Relaxed crystal structures

Ni5AsTe2 (I4/mmm), relaxed in r2SCAN+rVV10:
{"group": "I4/mmm", "cell": {"a": 3.72, "c": 18.651}, "sites": [["Ni", "2a", 0, 0, 0], ["Ni", "8g", 0, 0.5, 0.0857], ["As", "2b", 0, 0, 0.5], ["Te", "4e", 0, 0, 0.1744]]}

Sc3AsTe3 (Pm-3m), relaxed in r2SCAN+rVV10:
{"group": "Pm-3m", "cell": {"a": 5.7}, "sites": [["As", "1a", 0, 0, 0], ["Sc", "3d", 0.5, 0, 0], ["Te", "3c", 0, 0.5, 0.5]]}

InAsTe3 (P3m1), relaxed in r2SCAN+rVV10:
{"group": "P3m1", "cell": {"a": 4.158, "c": 10.033}, "sites": [["Te", "1a", 0, 0, 0], ["In", "1b", "1/3", "2/3", 0.1942], ["Te", "1c", "2/3", "1/3", 0.3489], ["As", "1c", "2/3", "1/3", 0.8173], ["Te", "1b", "1/3", "2/3", 0.6667]]}
